Relaxed surfaces of TaNiPd4Au4 (Cmmm)

Miller indices refer to the conventional cell with roughly a = 4.0 Å, b = 20.0 Å, c = 4.0 Å. A slab's termination, or an adsorbate's site, needn't be the most stable one. Unless it was free, the lattice is the bulk crystal's, which may come from another functional.

A (010) slab with O added as an adsorbate (Au8Ni2OPd8Ta2), relaxed in RPBE with the first 12 atoms held:
21
Lattice="4.0302 4.0211 0 -4.0302 4.0211 0 0 0 22.9258" pbc="T T F"
Au 0 0 6.197
Au 0 4.021 6.197
Au -2.015 2.011 6.333
Au 2.015 2.011 6.333
Pd 0 2.011 8.408
Pd -2.015 4.021 8.409
Pd 2.015 4.021 8.409
Pd 0 6.032 8.408
Ta 0 0 10.213
Ni -2.015 2.011 10.213
Ni 2.015 2.011 10.213
Ta 0 4.021 10.213
Pd -0.002 2.011 12.013
Pd -2.021 4.011 12.01
Pd 2.009 4.031 12.01
Pd 0.004 6.032 12.02
Au -1.823 6.032 14.064
Au 1.69 6.032 14.185
Au 0.01 0.132 14.385
Au 0.01 3.889 14.385
O -0.492 2.011 15.329
